Relaxed crystal structures

CsNaHfF6 (F-43m), relaxed in HSE06:
{"group": "F-43m", "cell": {"a": 8.842}, "sites": [["Cs", "4c", 0.25, 0.25, 0.25], ["Na", "4b", 0.5, 0.5, 0.5], ["Hf", "4a", 0, 0, 0], ["F", "24f", 0.2273, 0, 0]]}

CsNaHfF6 (R3), relaxed in HSE06:
{"group": "R3", "cell": {"a": 6.367, "c": 15.743}, "sites": [["Hf", "3a", 0, 0, 0], ["Na", "3a", 0, 0, 0.2059], ["Cs", "3a", 0, 0, 0.4966], ["F", "9b", 0.2579, 0.2207, 0.0814], ["F", "9b", 0.7036, 0.7789, 0.9312]]}

Cs2NaGaF6 (Fm-3m), relaxed in HSE06:
{"group": "Fm-3m", "cell": {"a": 8.758}, "sites": [["Cs", "8c", 0.25, 0.25, 0.25], ["Na", "4b", 0.5, 0.5, 0.5], ["Ga", "4a", 0, 0, 0], ["F", "24e", 0.2192, 0, 0]]}

CsNaHfF6 (Amm2), relaxed in HSE06:
{"group": "Amm2", "cell": {"a": 4.183, "b": 6.829, "c": 11.723}, "sites": [["Hf", "2a", 0, 0, 0], ["Na", "2a", 0, 0, 0.374], ["Cs", "2b", 0.5, 0, 0.6894], ["F", "2b", 0.5, 0, -0.0042], ["F", "2a", 0, 0, 0.1729], ["F", "4d", 0, 0.289, 0.0468], ["F", "4d", 0, 0.1754, 0.8555]]}
